Relaxed structures from a DFT study of interstitial H near the interface of HfO2 on In-terminated InP(001)

They can include metastable forms and reference structures, such as a clean host or a free molecule. Learned potentials proposed many of the starting structures, and made any amorphous part.

A periodic cell (H3Hf40In48O91P40, charge +1), relaxed in r2SCAN:
222
Lattice="11.8136 0 0 0 11.8136 0 -0.8021 0.7051 27.9106" pbc="T T T"
In 9.154 5.572 0.139
O 1.337 1.609 0.22
In 11.625 8.783 0.193
In 5.311 9.381 0.256
H 9.582 10.453 0.272
In 8.794 0.188 0.574
In 11.568 3.142 0.71
In 2.726 0.161 1.153
P 4.224 7.376 1.417
P 7.2 4.458 1.496
P 10.009 7.486 1.635
P 1.336 4.871 1.664
P 4.304 1.951 1.847
P 6.95 10.602 1.782
P 1.007 10.383 1.956
P 10.039 1.728 2.121
H 3.33 7.881 2.414
In 5.744 5.976 3.028
In 8.473 9.028 3.11
In 2.636 3.36 3.239
In 11.53 6.091 3.191
In 5.612 0.285 3.315
In 8.457 3.211 3.37
In 11.478 0.187 3.473
In 2.324 9.314 3.773
P 7.049 7.529 4.618
P 1.251 1.732 4.729
P 4.203 4.728 4.691
P 10.018 4.686 4.744
P 9.941 10.433 4.729
P 7.059 1.69 4.845
P 4.15 10.617 4.844
P 1.069 7.495 4.875
In 5.567 3.209 6.239
In 11.493 3.153 6.192
In 8.514 6.124 6.213
In 5.62 8.991 6.203
In 8.554 11.967 6.239
In 2.628 0.284 6.32
In 2.707 6.1 6.258
In 11.403 9.05 6.303
P 10.048 1.637 7.683
P 4.119 1.75 7.739
P 1.159 4.635 7.66
P 7.051 4.653 7.721
P 4.121 7.601 7.732
P 9.965 7.559 7.737
P 7.087 10.474 7.684
P 1.123 10.553 7.703
In 8.548 3.121 9.136
In 5.61 12 9.095
In 2.598 3.204 9.192
In 5.571 6.107 9.236
In 11.502 6.102 9.166
In 8.538 9.034 9.24
In 2.591 9.066 9.192
In 11.479 11.993 9.249
P 7.079 1.616 10.596
P 10.023 4.602 10.589
P 4.12 10.572 10.566
P 1.145 1.727 10.66
P 4.012 4.687 10.704
P 1.112 7.592 10.672
P 7.071 7.557 10.699
P 10.066 10.436 10.729
In 5.525 3.092 11.982
In 2.67 12.054 12.039
In -0.271 3.27 12.141
In 8.569 6.019 12.126
In 5.566 9.106 12.059
In 8.529 11.917 12.095
In 2.503 6.154 12.254
In -0.346 8.925 12.338
P 9.998 1.699 13.437
P 6.983 4.523 13.449
P 1.309 10.547 13.522
P 4.149 1.654 13.601
P 4.088 7.725 13.57
P 7.018 10.508 13.603
P 9.977 7.339 13.747
P 0.936 4.789 13.787
In 2.812 3.44 14.744
In 11.359 11.885 14.704
In 5.612 6.137 14.801
In 8.314 2.91 14.852
In 8.395 8.896 15.001
In 2.953 9.396 15.114
In 5.75 12.128 15.106
O 10.177 10.203 15.167
O 3.978 5.072 15.59
In 11.008 6.01 15.785
O 7.235 1.495 15.934
O 9.494 4.328 15.885
O 7.091 7.177 15.88
O 4.466 10.625 16.035
H 2.113 8.96 16.548
O -0.398 7.947 16.721
O 2.499 3.082 16.796
O -0.184 11.83 16.763
Hf 10.71 9.868 17.047
O 0.949 5.654 17.131
O 8.618 9.05 17.155
Hf 3.127 5.116 17.427
O 5.062 1.161 17.574
O 6.996 3.628 17.688
Hf 8.927 4.094 17.785
O 2.997 7.121 17.838
O 6.818 11.245 17.781
O 9.108 2.052 17.911
O 10.254 5.771 17.922
Hf 7.189 7.403 17.866
O -0.054 2.832 17.951
Hf 4.839 10.862 17.967
Hf 7.108 1.523 18.141
Hf 3.394 2.02 18.225
Hf 0.976 7.556 18.218
O 4.394 3.856 18.337
O 5.466 6.31 18.348
O 5.821 8.809 18.264
O 0.577 9.55 18.346
O 9.752 11.138 18.317
Hf 10.928 1.086 18.379
O 2.932 11.788 18.422
Hf 0.067 4.558 18.798
O 7.842 5.607 18.936
Hf 8.107 10.182 19.018
O 2.041 4.85 19.203
Hf 5.984 4.561 19.43
Hf 4.247 7.667 19.41
O 8.5 7.984 19.396
O 3.982 9.774 19.535
O 9.923 4.155 19.604
O 0.455 11.906 19.616
Hf 1.868 10.441 19.667
O 6.294 2.582 19.833
O -0.211 6.859 19.877
O 2.142 8.183 19.941
O 7.729 12.269 19.893
Hf 9.515 6.338 20.008
O 3.087 2.476 20.144
O 10.396 1.495 20.511
O 4.15 5.618 20.495
O 6.798 9.815 20.619
O 9.503 10.125 20.602
O 5.004 12.101 20.649
O 0.311 4.054 20.785
Hf 2.318 4.291 21.152
Hf 10.952 11.471 21.244
O 0.542 9.89 21.34
Hf 6.768 1.396 21.393
O 4.854 7.999 21.374
Hf 4.972 10.213 21.429
Hf 10.241 3.29 21.464
O 6.491 4.987 21.473
O 2.832 11.081 21.49
Hf 3.381 1.249 21.741
O 9.302 5.219 21.728
Hf 0.977 7.788 21.692
O 8.238 2.737 22.039
Hf 8.21 9.888 22.109
O 1.97 2.664 22.302
O 1.818 5.975 22.343
Hf 5.013 6.132 22.311
O 5.004 2.09 22.517
O 8.214 7.965 22.49
O 6.712 11.395 22.605
O 0.434 12.255 22.613
O 9.667 11.218 22.832
O -0.49 7.706 22.916
O 2.287 8.74 22.975
O 3.909 4.524 23.059
Hf 7.857 4.61 23.141
O -0.611 3.395 23.257
Hf 1.629 10.671 23.252
O 4.607 10.184 23.418
O 2.742 0.748 23.747
O 6.523 6.066 23.838
Hf 0.76 2.052 23.894
O 4.029 6.793 24.107
O 6.546 3.271 24.319
O 9.09 5.942 24.305
O 8.051 9.836 24.251
O -0.064 10.008 24.288
Hf 4.604 2.983 24.382
Hf 2.225 5.652 24.366
Hf 8.047 7.74 24.472
O 8.955 3.427 24.573
Hf 6.252 10.86 24.602
O 10.827 0.908 24.737
O 2.18 3.572 24.667
O 0.188 5.884 24.778
O 5.999 8.481 24.762
Hf 3.728 8.791 24.775
Hf 9.881 10.796 24.796
O 5.231 0.895 24.926
Hf -0.127 8.025 24.872
Hf 10.435 4.652 25.137
O 2.451 10.355 25.118
O 1.953 7.587 25.26
O 7.954 12.012 25.276
O 9.797 8.565 25.398
Hf 7.802 2.135 25.579
Hf 5.496 6.532 25.687
Hf 3.399 12.079 25.75
O 1.424 1.21 25.891
O -0.086 3.223 25.877
O 4.968 4.607 25.952
O 4.83 10.434 26.107
O 3.716 2.366 26.383
O 7.343 6.866 26.378
Hf -0.62 1.194 26.625
O 4.177 7.741 26.617
Hf 1.851 3.251 26.654
O 2.227 5.199 26.668
O 10.683 11.064 26.755
O 9.389 1.991 26.951
O 9.82 5.044 27.111
O 0.189 8.182 27.053
O 6.741 2.253 27.289
In 1.966 7.129 27.434
O 3.106 11.605 27.744
In 5.121 3.463 27.784

A periodic cell (H3Hf40In48O91P40, charge +1), relaxed in r2SCAN:
222
Lattice="11.8136 0 0 0 11.8136 0 -0.8021 0.7051 27.9106" pbc="T T T"
O 1.329 1.611 0.231
In 9.163 5.602 0.164
In 11.74 8.793 0.23
In 5.259 9.225 0.213
In 8.588 0.096 0.639
In 11.29 2.889 0.573
In 2.728 0.118 1.138
H 1.631 5.299 1.163
P 7.163 4.506 1.497
P 10.035 7.512 1.633
P 3.966 7.525 1.652
P 6.846 10.469 1.821
P 4.31 1.889 1.864
P 0.911 4.465 2.041
P 1.03 10.353 1.984
P 9.892 1.581 2.184
In 5.614 6.038 2.993
In 8.436 8.975 3.148
In 5.548 0.176 3.376
In 2.679 3.176 3.365
In 8.362 3.176 3.372
In 11.363 6.146 3.376
In 2.609 8.907 3.354
In 11.453 0.088 3.485
P 7.002 7.474 4.635
P 4.177 4.699 4.703
P 1.184 1.637 4.783
P 9.905 4.618 4.805
P 1.103 7.519 4.835
P 9.904 10.376 4.759
P 4.039 10.479 4.784
P 6.997 1.639 4.856
In 11.45 3.111 6.218
In 2.647 6.067 6.246
In 5.572 8.978 6.182
In 8.519 11.934 6.245
In 5.522 3.164 6.257
In 8.434 6.084 6.263
In 11.429 9.01 6.282
In 2.591 11.957 6.295
P 10.008 1.597 7.704
P 4.058 1.675 7.71
P 1.124 4.6 7.667
P 9.952 7.529 7.717
P 4.09 7.559 7.722
P 7.05 10.439 7.683
P 1.089 10.499 7.742
P 6.992 4.603 7.761
In 5.58 11.976 9.086
In 8.52 3.092 9.155
In 2.576 3.156 9.177
In 5.526 6.087 9.249
In 11.472 6.079 9.164
In 2.58 9.019 9.198
In 8.525 9.004 9.221
In 11.458 11.964 9.261
P 7.046 1.588 10.602
P 10.003 4.581 10.596
P 4.102 10.545 10.567
P 1.124 1.703 10.668
P 3.976 4.652 10.707
P 7.055 7.535 10.693
P 1.093 7.557 10.678
P 10.041 10.408 10.73
In 5.509 3.082 11.984
In 2.661 12.035 12.036
In -0.281 3.259 12.144
In 8.56 6.012 12.124
In 5.56 9.092 12.054
In 8.516 11.902 12.088
In 2.488 6.132 12.261
In -0.353 8.911 12.33
P 9.982 1.691 13.431
P 6.976 4.516 13.448
P 1.302 10.532 13.524
P 4.135 1.645 13.605
P 4.081 7.714 13.57
P 7.014 10.495 13.6
P 9.973 7.335 13.749
P 0.926 4.771 13.803
In 11.361 11.891 14.69
In 2.813 3.435 14.756
In 5.625 6.145 14.795
In 8.32 2.921 14.855
In 8.405 8.903 14.999
In 2.961 9.399 15.11
In 5.767 12.139 15.081
O 10.177 10.216 15.171
O 3.993 5.071 15.585
In 11.038 6.024 15.775
O 7.24 1.505 15.938
O 9.509 4.341 15.881
O 7.1 7.192 15.881
O 4.482 10.635 16.025
H 2.145 8.98 16.567
O -0.371 7.972 16.716
O 2.521 3.098 16.816
O -0.175 11.851 16.754
Hf 10.724 9.887 17.045
O 0.984 5.683 17.131
O 8.634 9.065 17.161
Hf 3.164 5.14 17.424
O 5.084 1.178 17.588
O 7.028 3.651 17.689
Hf 8.963 4.111 17.782
O 3.03 7.143 17.84
O 6.84 11.262 17.792
O 9.129 2.068 17.909
O -0.052 2.864 17.937
O 10.291 5.791 17.916
Hf 7.217 7.427 17.863
Hf 4.86 10.882 17.947
Hf 7.127 1.544 18.144
Hf 3.423 2.045 18.239
Hf 1.01 7.594 18.203
O 4.426 3.877 18.344
O 5.492 6.333 18.342
O 5.842 8.828 18.271
O 9.773 11.159 18.321
Hf 10.947 1.107 18.368
O 0.594 9.584 18.351
O 2.952 11.814 18.414
Hf 0.102 4.582 18.789
O 7.877 5.634 18.924
Hf 8.133 10.207 19.029
O 2.078 4.862 19.192
Hf 6.024 4.588 19.422
Hf 4.279 7.697 19.405
O 8.528 8.012 19.406
O 4.013 9.814 19.536
O 9.958 4.187 19.608
O 0.475 11.943 19.616
Hf 1.893 10.485 19.662
O 6.318 2.613 19.835
O -0.176 6.898 19.875
O 2.174 8.228 19.931
O 7.751 12.304 19.898
Hf 9.551 6.364 19.998
O 3.105 2.495 20.165
O 10.417 1.533 20.516
O 4.185 5.647 20.492
O 6.827 9.853 20.635
O 9.524 10.172 20.616
O 5.032 12.152 20.684
O 0.357 4.07 20.778
Hf 2.371 4.313 21.132
O 0.563 9.933 21.349
Hf 10.978 11.521 21.253
Hf 6.807 1.445 21.403
O 4.888 8.029 21.37
Hf 5 10.255 21.411
Hf 10.287 3.33 21.467
O 6.542 5.026 21.466
O 2.85 11.133 21.49
O 9.348 5.264 21.73
Hf 0.997 7.854 21.674
Hf 3.426 1.293 21.78
O 8.274 2.786 22.042
Hf 8.238 9.94 22.131
O 1.849 6.022 22.305
Hf 5.069 6.167 22.299
O 2.032 2.731 22.355
O 5.05 2.152 22.544
O 8.243 8.018 22.513
O 6.775 11.466 22.613
O 0.461 12.312 22.623
O -0.436 7.734 22.934
O 9.715 11.234 22.85
O 3.937 4.577 23.043
O 2.339 8.791 22.953
Hf 7.907 4.648 23.148
O -0.553 3.442 23.257
Hf 1.651 10.72 23.257
O 4.673 10.249 23.401
O 2.762 0.781 23.764
O 6.562 6.084 23.85
Hf 0.809 2.106 23.924
O 4.077 6.834 24.09
Hf 2.27 5.702 24.257
O 9.138 5.983 24.311
O 8.067 9.886 24.295
O -0.02 10.038 24.312
Hf 4.645 3.04 24.423
O 6.595 3.323 24.396
O 9.02 3.469 24.549
Hf 8.086 7.777 24.485
Hf 6.293 10.974 24.61
O 10.868 0.928 24.748
O 2.251 3.682 24.743
O 6.016 8.484 24.744
Hf 3.8 8.848 24.708
O 0.255 5.909 24.788
Hf 9.911 10.818 24.814
O 5.238 0.957 24.934
Hf -0.079 8.051 24.891
Hf 10.495 4.689 25.135
O 2.505 10.379 25.107
O 2.025 7.593 25.227
O 8.004 12.126 25.228
O 9.841 8.588 25.393
Hf 7.9 2.219 25.637
Hf 5.532 6.581 25.681
Hf 3.431 12.109 25.783
O 1.466 1.226 25.912
O -0.023 3.245 25.855
O 4.928 4.678 25.949
O 4.887 10.479 26.089
O 3.745 2.404 26.431
O 7.368 6.897 26.385
Hf -0.54 1.17 26.627
O 4.216 7.846 26.631
Hf 1.869 3.316 26.727
O 10.676 11.072 26.778
O 9.526 2.129 26.985
O 9.817 5.07 27.098
O 2.167 5.209 27.064
O 0.271 8.184 27.059
O 6.774 2.301 27.315
In 2.168 7.276 27.38
O 3.126 11.561 27.738
In 5.127 3.51 27.805
H 8.547 11.238 27.819

A periodic cell (H3Hf40In48O91P40, net moment 1 μB), relaxed in r2SCAN:
222
Lattice="11.8136 0 0 0 11.8136 0 -0.8021 0.7051 27.9106" pbc="T T T"
O 1.37 1.634 0.238
In 9.132 5.624 0.157
In 11.673 8.853 0.246
In 5.244 9.197 0.198
In 11.356 3.013 0.561
In 8.629 0.123 0.652
In 2.754 0.138 1.15
P 0.938 5.066 1.246
P 7.179 4.497 1.518
P 9.984 7.547 1.621
P 3.988 7.508 1.653
P 6.868 10.464 1.792
P 4.388 1.857 1.886
P 1.062 10.357 1.994
H 1.889 4.305 2.076
P 9.986 1.622 2.157
In 5.64 6.029 3.007
In 8.437 8.986 3.14
In 11.467 6.115 3.181
In 5.606 0.144 3.377
In 8.424 3.17 3.368
In 2.646 8.891 3.352
In 2.792 3.09 3.472
In 11.489 11.9 3.488
P 7.038 7.468 4.644
P 10.023 4.626 4.728
P 1.214 1.588 4.84
P 4.266 4.686 4.764
P 1.131 7.46 4.785
P 9.935 10.366 4.754
P 4.08 10.462 4.793
P 7.06 1.621 4.854
In 11.49 3.109 6.214
In 2.683 6.05 6.24
In 8.521 6.064 6.211
In 5.606 8.956 6.191
In 11.471 8.968 6.241
In 5.609 3.142 6.286
In 2.63 11.91 6.329
In 8.569 11.919 6.253
P 10.051 1.591 7.711
P 4.107 1.656 7.716
P 1.161 4.589 7.676
P 4.12 7.541 7.732
P 9.997 7.513 7.71
P 7.087 10.426 7.69
P 7.086 4.599 7.76
P 1.117 10.442 7.752
In 5.618 11.957 9.098
In 2.618 3.138 9.174
In 8.571 3.075 9.174
In 5.579 6.065 9.232
In 11.506 6.065 9.168
In 2.612 8.987 9.217
In 8.563 8.985 9.213
In 11.495 11.938 9.251
P 7.08 1.574 10.614
P 10.044 4.57 10.616
P 4.131 10.528 10.577
P 1.158 1.684 10.664
P 4.019 4.638 10.7
P 1.12 7.535 10.7
P 7.089 7.522 10.694
P 10.07 10.392 10.734
In 5.535 3.064 11.991
In 2.689 12.021 12.043
In -0.24 3.239 12.149
In 8.584 5.996 12.132
In 5.59 9.073 12.059
In 8.542 11.882 12.097
In 2.522 6.104 12.265
In -0.33 8.897 12.338
P 10.009 1.678 13.435
P 6.995 4.504 13.457
P 1.323 10.522 13.53
P 4.157 1.633 13.617
P 4.107 7.698 13.575
P 7.03 10.484 13.612
P 0.953 4.756 13.81
P 9.988 7.325 13.759
In 11.381 11.876 14.701
In 2.835 3.424 14.77
In 5.639 6.125 14.813
In 8.341 2.903 14.858
In 8.416 8.889 15.012
In 2.978 9.381 15.115
In 5.777 12.12 15.103
O 10.189 10.205 15.178
O 3.998 5.068 15.604
In 11.029 6.021 15.792
O 7.247 1.501 15.942
O 9.512 4.33 15.888
O 7.108 7.176 15.898
O 4.479 10.628 16.042
H 2.135 8.958 16.554
O -0.384 7.967 16.733
O 2.514 3.096 16.825
O -0.178 11.849 16.764
O 0.971 5.678 17.137
Hf 10.722 9.886 17.058
O 8.629 9.066 17.167
Hf 3.144 5.138 17.438
O 5.077 1.182 17.589
O 7.012 3.653 17.692
Hf 8.944 4.114 17.789
O 6.831 11.265 17.789
O 9.12 2.072 17.914
O 10.272 5.788 17.918
O 3.019 7.142 17.852
Hf 7.206 7.427 17.88
O -0.047 2.858 17.954
Hf 4.851 10.884 17.969
Hf 7.117 1.547 18.149
Hf 0.999 7.586 18.223
Hf 3.416 2.044 18.253
O 5.836 8.834 18.278
O 9.763 11.16 18.326
Hf 10.939 1.11 18.38
O 4.413 3.887 18.353
O 5.483 6.34 18.367
O 0.595 9.579 18.351
O 2.944 11.815 18.425
Hf 0.087 4.583 18.802
O 7.862 5.632 18.941
Hf 8.119 10.209 19.033
O 2.06 4.877 19.212
Hf 6.002 4.594 19.444
Hf 4.263 7.696 19.428
O 8.517 8.011 19.411
O 3.996 9.808 19.543
O 9.942 4.183 19.609
O 0.463 11.937 19.617
Hf 1.88 10.477 19.678
O 6.302 2.615 19.836
O -0.191 6.884 19.874
O 2.158 8.218 19.946
O 7.739 12.303 19.897
Hf 9.539 6.363 20.009
O 3.104 2.511 20.167
O 10.409 1.531 20.515
O 4.163 5.653 20.514
O 6.808 9.853 20.63
O 9.508 10.165 20.619
O 5.016 12.149 20.663
O 0.33 4.088 20.789
Hf 2.336 4.336 21.168
O 0.559 9.934 21.346
Hf 10.965 11.511 21.257
Hf 6.785 1.444 21.404
O 4.858 8.037 21.392
Hf 4.983 10.259 21.43
Hf 10.259 3.326 21.475
O 6.507 5.035 21.482
O 2.843 11.134 21.492
O 9.325 5.262 21.729
Hf 1.005 7.827 21.708
Hf 3.413 1.299 21.775
O 8.249 2.787 22.021
Hf 8.215 9.944 22.13
O 2.002 2.717 22.324
Hf 5.024 6.169 22.339
O 1.842 6.016 22.361
O 5.041 2.144 22.541
O 8.203 8.025 22.511
O 6.731 11.456 22.603
O 0.442 12.312 22.615
O 9.679 11.262 22.844
O -0.464 7.761 22.919
O 2.313 8.793 22.978
O 3.943 4.562 23.085
Hf 7.868 4.656 23.147
O -0.562 3.446 23.248
Hf 1.639 10.73 23.256
O 4.634 10.252 23.414
O 2.739 0.783 23.755
Hf 0.789 2.106 23.91
O 6.521 6.087 23.864
O 4.033 6.83 24.14
O 9.086 5.992 24.293
O 8.034 9.902 24.285
O -0.053 10.077 24.291
Hf 4.653 3.042 24.433
O 6.603 3.306 24.377
Hf 2.235 5.701 24.406
O 9.017 3.461 24.503
Hf 8.044 7.792 24.488
Hf 6.257 10.968 24.608
O 2.207 3.62 24.699
O 5.983 8.493 24.74
O 10.853 0.959 24.754
O 0.199 5.953 24.8
Hf 3.753 8.85 24.758
Hf 9.881 10.847 24.812
O 5.211 0.956 24.932
Hf -0.101 8.1 24.888
Hf 10.447 4.712 25.121
O 2.468 10.402 25.115
O 7.986 12.132 25.227
O 1.979 7.639 25.277
O 9.805 8.615 25.368
Hf 7.919 2.226 25.636
Hf 5.493 6.594 25.717
Hf 3.408 12.118 25.784
O 1.448 1.259 25.906
O -0.056 3.294 25.889
O 5.001 4.652 25.974
O 4.858 10.483 26.085
O 3.728 2.417 26.432
O 7.332 6.95 26.392
Hf -0.555 1.207 26.639
Hf 1.86 3.321 26.691
O 2.275 5.27 26.689
O 4.194 7.865 26.66
O 10.649 11.114 26.771
O 9.517 2.15 26.99
O 9.673 5.052 27.017
O 0.225 8.336 27.011
O 6.783 2.282 27.309
In 1.968 7.222 27.479
O 3.12 11.56 27.736
In 5.156 3.488 27.821
H 8.588 11.246 27.861

A periodic cell (H3Hf40In48O91P40, net moment 1 μB), relaxed in r2SCAN:
222
Lattice="11.8136 0 0 0 11.8136 0 -0.8021 0.7051 27.9106" pbc="T T T"
In 5.28 9.159 0.136
O 1.336 1.596 0.216
In 9.158 5.595 0.168
In 11.619 8.85 0.24
H 9.754 10.488 0.451
In 8.805 0.175 0.634
In 11.573 3.127 0.756
In 2.757 0.101 1.11
H 3.448 6.925 1.383
P 7.205 4.491 1.542
P 1.368 4.827 1.701
P 10.055 7.467 1.676
P 6.95 10.508 1.684
P 4.329 1.891 1.843
P 1.094 10.322 1.995
P 4.382 7.777 2.096
P 10.071 1.705 2.172
In 8.498 9.021 3.098
In 5.852 6 3.204
In 11.591 6.082 3.236
In 5.663 0.192 3.288
In 2.69 3.311 3.255
In 8.491 3.213 3.393
In 11.558 0.13 3.472
In 2.684 9.046 3.525
P 4.245 4.682 4.732
P 7.183 7.545 4.737
P 9.983 10.416 4.728
P 1.294 1.701 4.751
P 7.089 1.65 4.822
P 10.065 4.671 4.775
P 1.172 7.521 4.839
P 4.178 10.603 4.852
In 11.542 3.129 6.199
In 5.662 9.014 6.212
In 8.6 11.954 6.229
In 2.685 0.247 6.313
In 5.616 3.16 6.253
In 2.73 6.089 6.251
In 8.619 6.117 6.287
In 11.498 9.036 6.256
P 10.086 1.621 7.693
P 1.2 4.621 7.675
P 7.099 4.629 7.731
P 4.164 7.587 7.73
P 1.171 10.54 7.712
P 7.14 10.477 7.707
P 4.155 1.726 7.759
P 10.07 7.578 7.764
In 8.591 3.106 9.146
In 5.655 11.992 9.11
In 2.644 3.193 9.196
In -0.25 6.095 9.186
In 5.611 6.095 9.227
In 2.637 9.049 9.187
In 8.596 9.029 9.239
In 11.524 11.977 9.246
P 7.117 1.611 10.616
P 10.062 4.598 10.597
P 4.157 10.56 10.575
P 1.18 1.72 10.664
P 4.051 4.685 10.711
P 1.165 7.588 10.695
P 7.113 7.551 10.693
P 10.107 10.435 10.745
In 5.558 3.09 11.987
In 2.705 12.047 12.038
In -0.23 3.267 12.143
In 8.6 6.014 12.123
In 5.604 9.093 12.058
In 8.568 11.913 12.105
In 2.547 6.145 12.267
In -0.308 8.921 12.341
P 10.03 1.706 13.445
P 7.011 4.526 13.456
P 1.339 10.549 13.529
P 4.177 1.654 13.606
P 4.128 7.723 13.584
P 7.047 10.505 13.607
P 10.001 7.341 13.749
P 0.965 4.791 13.794
In 2.838 3.439 14.747
In -0.423 11.891 14.706
In 5.641 6.129 14.818
In 8.342 2.913 14.857
In 8.419 8.895 15.005
In 2.978 9.394 15.115
In 5.778 12.126 15.101
O 10.194 10.216 15.167
O 3.996 5.076 15.601
In 11.004 6.026 15.794
O 7.242 1.514 15.937
O 9.502 4.341 15.895
O 7.12 7.172 15.897
O 4.475 10.641 16.035
H 2.131 8.96 16.548
O -0.398 7.969 16.722
O 2.498 3.094 16.8
O -0.181 11.854 16.768
O 0.942 5.673 17.132
Hf 10.713 9.893 17.051
O 8.625 9.073 17.158
Hf 3.115 5.126 17.426
O 5.061 1.186 17.582
O 6.987 3.661 17.69
Hf 8.916 4.125 17.794
O 3.001 7.129 17.841
O 6.818 11.272 17.769
O 9.104 2.084 17.915
O 10.238 5.8 17.924
Hf 7.193 7.421 17.88
O -0.055 2.862 17.961
Hf 4.839 10.886 17.965
Hf 7.102 1.555 18.141
Hf 3.393 2.039 18.235
Hf 0.98 7.579 18.212
O 4.387 3.884 18.347
O 5.824 8.833 18.258
O 0.577 9.573 18.341
O 9.746 11.17 18.311
Hf 10.924 1.117 18.38
O 5.471 6.338 18.365
O 2.928 11.809 18.414
Hf 0.056 4.591 18.808
O 7.834 5.628 18.967
Hf 8.102 10.209 19.006
O 2.034 4.875 19.209
Hf 4.245 7.685 19.418
O 8.5 8.007 19.401
Hf 5.968 4.594 19.458
O 3.978 9.794 19.527
O 9.915 4.185 19.611
O 0.448 11.931 19.611
Hf 1.861 10.467 19.665
O 6.288 2.616 19.835
O -0.209 6.873 19.865
O 2.141 8.205 19.931
O 7.716 12.299 19.887
Hf 9.508 6.361 20.032
O 3.081 2.501 20.147
O 10.385 1.518 20.507
O 4.154 5.636 20.509
O 6.782 9.842 20.601
O 9.492 10.145 20.591
O 4.989 12.135 20.64
O 0.297 4.087 20.792
Hf 2.303 4.316 21.16
Hf 10.941 11.491 21.239
O 0.535 9.913 21.325
Hf 6.755 1.426 21.393
O 4.84 8.019 21.384
Hf 4.958 10.245 21.414
Hf 10.225 3.312 21.473
O 6.474 5.013 21.506
O 2.824 11.109 21.479
O 9.285 5.236 21.742
Hf 0.981 7.8 21.683
Hf 3.372 1.278 21.751
O 8.224 2.756 22.053
Hf 8.19 9.906 22.092
O 1.95 2.682 22.293
O 1.822 5.999 22.341
Hf 4.997 6.154 22.348
O 4.995 2.124 22.524
O 8.18 7.977 22.469
O 6.696 11.432 22.577
O 0.419 12.276 22.602
O 9.642 11.241 22.817
O -0.516 7.714 22.86
O 2.287 8.766 22.957
O 3.899 4.549 23.082
Hf 7.841 4.624 23.175
Hf 1.611 10.694 23.241
O -0.628 3.4 23.251
O 4.601 10.203 23.396
O 2.728 0.759 23.739
Hf 0.743 2.068 23.897
O 6.497 6.071 23.878
O 4.007 6.802 24.172
O 7.993 9.864 24.217
O 9.064 5.955 24.325
O -0.082 10.024 24.255
Hf 4.598 3.012 24.407
O 6.54 3.296 24.352
Hf 2.201 5.658 24.398
Hf 8.002 7.758 24.451
O 8.948 3.437 24.601
Hf 6.234 10.916 24.578
O 10.824 0.92 24.732
O 2.174 3.552 24.656
O 5.967 8.468 24.75
O 0.154 5.898 24.762
Hf -0.174 8.041 24.834
Hf 3.708 8.825 24.757
Hf 9.853 10.803 24.78
O 5.225 0.936 24.915
O 2.432 10.378 25.103
Hf 10.415 4.668 25.176
O 1.915 7.62 25.239
O 9.742 8.609 25.288
O 7.943 12.026 25.288
Hf 7.794 2.147 25.618
Hf 5.472 6.592 25.753
Hf 3.395 12.092 25.756
O 1.421 1.206 25.901
O -0.095 3.224 25.864
O 4.968 4.65 26.002
O 4.827 10.461 26.038
O 3.714 2.378 26.389
O 7.331 6.908 26.407
Hf -0.629 1.189 26.626
O 2.191 5.198 26.585
Hf 1.84 3.246 26.655
O 4.195 7.905 26.7
O 10.657 11.066 26.72
O 9.38 1.981 26.973
O -0.018 8.178 26.97
O 9.818 5.04 27.143
O 6.742 2.266 27.326
In 1.773 7.125 27.413
O 3.138 11.52 27.717
In 5.127 3.485 27.826
